Hexagonal Sc2CuSiN4 from first principles

The formula and the starting structure were drawn at random, so another structure may well be more stable.

How was it computed?
Quantum ESPRESSO relaxed the cell in PBEsol, with GBRV 1.5 ultrasoft PBEsol pseudopotentials, cutoffs of 45 Ry for the orbitals and 360 Ry for the density, and Gaussian smearing of 0.1 eV. A copy was also relaxed with the machine-learned potential PET-OMat-S.

Computing times, on virtual CPUs of a shared server
Method | k-points | One run
PBEsol (Quantum ESPRESSO) | 12×12×4 | 2.5 min on 8 CPUs
SCAN (VASP) | 12×12×4 | not given
PET-OMat-S | n/a | under 1 s on 1 CPU
One run is the wall time to compute the 8-atom cell from scratch, at fixed geometry with those k-points, plus any analysis of its bands, orbitals and charges, which differs between methods.

A machine-learned potential finds that this structure, once disturbed, distorts and gains at least 223 meV per atom. The density of states is a broadened average over interpolated bands, and can be 20% or more from the value at the Fermi level itself.

Where are the atoms?
The crystal is hexagonal (P-6m2). Its primitive cell in JSON:
{"lattice_angstrom": [[3.3528, 0.0, 0.0], [-1.6764, 2.9036, 0.0], [0.0, 0.0, 9.3893]], "species": ["N", "N", "N", "N", "Si", "Sc", "Sc", "Cu"], "fractional": [[0.0, 0.0, 0.0], [0.6667, 0.3333, 0.1994], [0.3333, 0.6667, 0.5], [0.6667, 0.3333, 0.8006], [0.6667, 0.3333, 0.0], [0.3333, 0.6667, 0.2715], [0.3333, 0.6667, 0.7285], [0.6667, 0.3333, 0.5]]}

What does the calculation predict?
Property | PBEsol | PET-OMat-S
Formation energy (eV/atom) | −0.835 | −0.755
Volume per atom (Å³) | 11.43 | 11.80
Density of states at E_F (states/eV per atom) | 0.47 | n/a

It has no band gap in PBEsol, and the states at the Fermi level are mainly N p.

What is known of its stability?
At 0 K, PET-OMat-S finds almost no stiffness against one strain.